Relaxed structures: Fm-3m MgO(100) on Fm-3m NaH(100)

5 cells of MgO(100) on 4 of NaH(100), with [031] along [011]; the film is strained by +1.7% and +1.7% in the plane and −0.7% along its normal. The learned potential PET-MAD placed the film on the substrate, for up to three pairs of terminations. DFT then relaxed up to 6 Å on each side of the interface, with the rest of the substrate held and the rest of the film rigid, and the same atoms of each slab alone.

The interface (32 H, 45 Mg, 32 Na and 45 O atoms), relaxed in r2SCAN+rVV10:
154
Lattice="6.7302 0 0 0 6.7302 0 0 0 50.4" pbc="T T F"
H 3.363 0.004 7.254
H 6.728 0.004 7.254
Na 1.685 1.683 7.275
Na 5.05 1.683 7.275
H 3.363 3.369 7.254
H 6.728 3.369 7.254
Na 1.685 5.048 7.275
Na 5.05 5.048 7.275
Na 0.01 0.007 9.644
Na 3.375 0.007 9.644
H 1.685 1.69 9.65
H 5.051 1.69 9.65
Na 0.01 3.372 9.644
Na 3.375 3.372 9.644
H 1.685 5.055 9.65
H 5.051 5.055 9.65
H 0 0 12.018
H 3.365 0 12.018
Na 1.683 1.683 12.018
Na 5.048 1.683 12.018
H 0 3.365 12.018
H 3.365 3.365 12.018
Na 1.683 5.048 12.018
Na 5.048 5.048 12.018
Na 0 0 14.398
Na 3.365 0 14.398
H 1.683 1.683 14.398
H 5.048 1.683 14.398
Na 0 3.365 14.398
Na 3.365 3.365 14.398
H 1.683 5.048 14.398
H 5.048 5.048 14.398
H 0 0 16.777
H 3.365 0 16.777
Na 1.683 1.683 16.777
Na 5.048 1.683 16.777
H 0 3.365 16.777
H 3.365 3.365 16.777
Na 1.683 5.048 16.777
Na 5.048 5.048 16.777
Na 0 0 19.157
Na 3.365 0 19.157
H 1.683 1.683 19.157
H 5.048 1.683 19.157
Na 0 3.365 19.157
Na 3.365 3.365 19.157
H 1.683 5.048 19.157
H 5.048 5.048 19.157
H 0.041 0.045 21.537
H 3.38 0.037 21.537
Na 1.709 1.679 21.525
Na 5.044 1.701 21.527
H 3.36 3.335 21.535
H 6.702 3.328 21.517
Na 1.712 5.012 21.528
Na 5.021 5.079 21.515
Na 6.451 3.497 23.846
H 1.56 4.761 23.774
H 5.105 5.278 23.75
Na 0.319 6.629 23.842
Na 3.695 0.128 24.022
Na 3.134 3.299 24.024
H 1.885 1.375 24.185
H 4.96 1.99 24.151
O 4.119 0.331 26.497
Mg 2.067 1.077 26.467
Mg 4.847 2.359 26.478
O 2.809 3.11 26.489
O 0.091 1.721 26.552
Mg 0.798 3.776 26.622
O 5.515 4.394 26.555
Mg 3.471 5.086 26.618
O 1.417 5.782 26.559
Mg 6.132 6.406 26.645
Mg 4.118 0.388 28.626
O 2.12 1.062 28.621
Mg 0.1 1.725 28.63
O 4.805 2.383 28.621
Mg 2.805 3.054 28.623
Mg 5.483 4.389 28.642
O 3.466 5.086 28.646
Mg 1.448 5.783 28.641
O 0.787 3.743 28.651
O 6.142 6.431 28.658
O 4.133 0.377 30.715
Mg 2.118 1.054 30.715
O 0.099 1.723 30.714
Mg 4.811 2.39 30.715
O 2.795 3.067 30.715
Mg 0.778 3.742 30.717
O 5.484 4.408 30.716
Mg 3.465 5.086 30.717
O 1.446 5.765 30.715
Mg 6.151 6.433 30.718
Mg 4.138 0.376 32.795
O 2.119 1.049 32.795
Mg 0.1 1.722 32.795
O 4.811 2.395 32.795
Mg 2.792 3.068 32.795
O 0.773 3.741 32.795
Mg 5.484 4.414 32.795
O 3.465 5.087 32.795
Mg 1.446 5.76 32.795
O 6.157 6.433 32.795
O 4.138 0.376 34.873
Mg 2.119 1.049 34.873
O 0.1 1.722 34.873
Mg 4.811 2.395 34.873
O 2.792 3.068 34.873
Mg 0.773 3.741 34.873
O 5.484 4.414 34.873
Mg 3.465 5.087 34.873
O 1.446 5.76 34.873
Mg 6.157 6.433 34.873
Mg 4.138 0.376 36.95
O 2.119 1.049 36.95
Mg 0.1 1.722 36.95
O 4.811 2.395 36.95
Mg 2.792 3.068 36.95
O 0.773 3.741 36.95
Mg 5.484 4.414 36.95
O 3.465 5.087 36.95
Mg 1.446 5.76 36.95
O 6.157 6.433 36.95
O 4.136 0.375 39.014
Mg 2.116 1.048 39.03
O 0.098 1.721 39.014
Mg 4.808 2.394 39.03
O 2.79 3.067 39.014
Mg 0.77 3.74 39.03
O 5.482 4.413 39.014
Mg 3.462 5.086 39.03
O 1.444 5.76 39.014
Mg 6.154 6.432 39.03
Mg 4.136 0.375 41.108
O 2.116 1.048 41.09
Mg 0.097 1.721 41.108
O 4.808 2.394 41.09
Mg 2.789 3.067 41.108
O 0.769 3.74 41.09
Mg 5.481 4.413 41.108
O 3.462 5.086 41.09
Mg 1.443 5.76 41.108
O 6.154 6.432 41.09
O 4.135 0.375 43.198
Mg 2.116 1.047 43.177
O 0.097 1.721 43.198
Mg 4.808 2.393 43.177
O 2.789 3.067 43.198
Mg 0.77 3.74 43.177
O 5.481 4.413 43.198
Mg 3.462 5.086 43.177
O 1.443 5.759 43.198
Mg 6.154 6.432 43.177

The strained slab of Fm-3m MgO(100) alone (45 Mg and 45 O atoms), relaxed in r2SCAN+rVV10:
90
Lattice="6.7302 0 0 0 6.7302 0 0 0 30.24" pbc="T T F"
O 4.146 0.379 6.776
Mg 2.127 1.052 6.819
O 0.108 1.725 6.776
Mg 4.819 2.398 6.819
O 2.8 3.071 6.776
Mg 0.781 3.744 6.819
O 5.492 4.417 6.776
Mg 3.473 5.09 6.819
O 1.454 5.763 6.776
Mg 6.165 6.436 6.819
Mg 4.146 0.379 8.877
O 2.127 1.052 8.884
Mg 0.108 1.725 8.877
O 4.819 2.398 8.884
Mg 2.8 3.071 8.877
O 0.781 3.744 8.884
Mg 5.492 4.417 8.877
O 3.473 5.09 8.884
Mg 1.454 5.763 8.877
O 6.165 6.436 8.884
O 4.146 0.379 10.961
Mg 2.127 1.052 10.962
O 0.108 1.725 10.961
Mg 4.819 2.398 10.962
O 2.8 3.071 10.961
Mg 0.781 3.744 10.962
O 5.493 4.417 10.961
Mg 3.473 5.09 10.962
O 1.454 5.763 10.961
Mg 6.165 6.436 10.962
Mg 4.147 0.379 13.042
O 2.128 1.052 13.042
Mg 0.108 1.725 13.042
O 4.82 2.398 13.042
Mg 2.801 3.071 13.042
O 0.782 3.744 13.042
Mg 5.493 4.417 13.042
O 3.474 5.09 13.042
Mg 1.455 5.763 13.042
O 6.166 6.436 13.042
O 4.147 0.379 15.12
Mg 2.128 1.052 15.12
O 0.108 1.725 15.12
Mg 4.82 2.398 15.12
O 2.801 3.071 15.12
Mg 0.782 3.744 15.12
O 5.493 4.417 15.12
Mg 3.474 5.09 15.12
O 1.455 5.763 15.12
Mg 6.166 6.436 15.12
Mg 4.147 0.379 17.198
O 2.128 1.052 17.198
Mg 0.108 1.725 17.198
O 4.82 2.398 17.198
Mg 2.801 3.071 17.198
O 0.782 3.744 17.198
Mg 5.493 4.417 17.198
O 3.474 5.09 17.198
Mg 1.455 5.763 17.198
O 6.166 6.436 17.198
O 4.144 0.378 19.262
Mg 2.124 1.051 19.278
O 0.106 1.724 19.262
Mg 4.817 2.397 19.278
O 2.798 3.07 19.262
Mg 0.778 3.743 19.278
O 5.49 4.416 19.262
Mg 3.47 5.089 19.278
O 1.452 5.762 19.262
Mg 6.163 6.435 19.278
O 2.124 1.051 21.337
O 4.816 2.397 21.337
O 0.778 3.743 21.337
O 3.47 5.089 21.337
O 6.162 6.435 21.337
Mg 4.144 0.378 21.355
Mg 0.106 1.724 21.355
Mg 2.798 3.07 21.355
Mg 5.49 4.416 21.355
Mg 1.452 5.762 21.355
O 4.144 0.378 23.445
Mg 2.125 1.05 23.424
O 0.106 1.724 23.445
Mg 4.817 2.396 23.424
O 2.798 3.07 23.445
Mg 0.779 3.742 23.424
O 5.49 4.416 23.445
Mg 3.471 5.088 23.424
O 1.452 5.762 23.445
Mg 6.163 6.434 23.424
